Relaxed surfaces of Nb2TeSe3LiAlCl3 (R3)

Miller indices refer to the conventional cell with roughly a = 7.0 Å, c = 40.1 Å. A slab's termination, or an adsorbate's site, needn't be the most stable one. Unless it was free, the lattice is the bulk crystal's, which may come from another functional.

A (0001) slab (2 Al, 6 Cl, 2 Li, 4 Nb, 6 Se and 2 Te atoms), relaxed in r2SCAN+rVV10:
22
Lattice="7.0653 0 0 -3.5327 6.1187 0 0 0 24.7351" pbc="T T F"
Cl 5.133 0.646 7.373
Cl 1.526 1.35 7.373
Cl 3.939 4.122 7.373
Al 0 0 8.02
Li 3.533 2.04 8.699
Te 0 0 10.662
Se 3.528 0.015 10.687
Se 5.288 3.047 10.687
Se 1.782 3.056 10.687
Nb 3.533 2.04 12.367
Nb 0 2.217 12.367
Nb -1.612 5.01 12.367
Nb 1.612 5.01 12.367
Se 3.537 0.015 14.047
Se 1.777 3.048 14.047
Se 5.283 3.056 14.047
Te 0 0 14.071
Li 3.533 2.04 16.033
Al 0 0 16.713
Cl 1.932 0.647 17.36
Cl 5.539 1.35 17.36
Cl 3.127 4.122 17.36
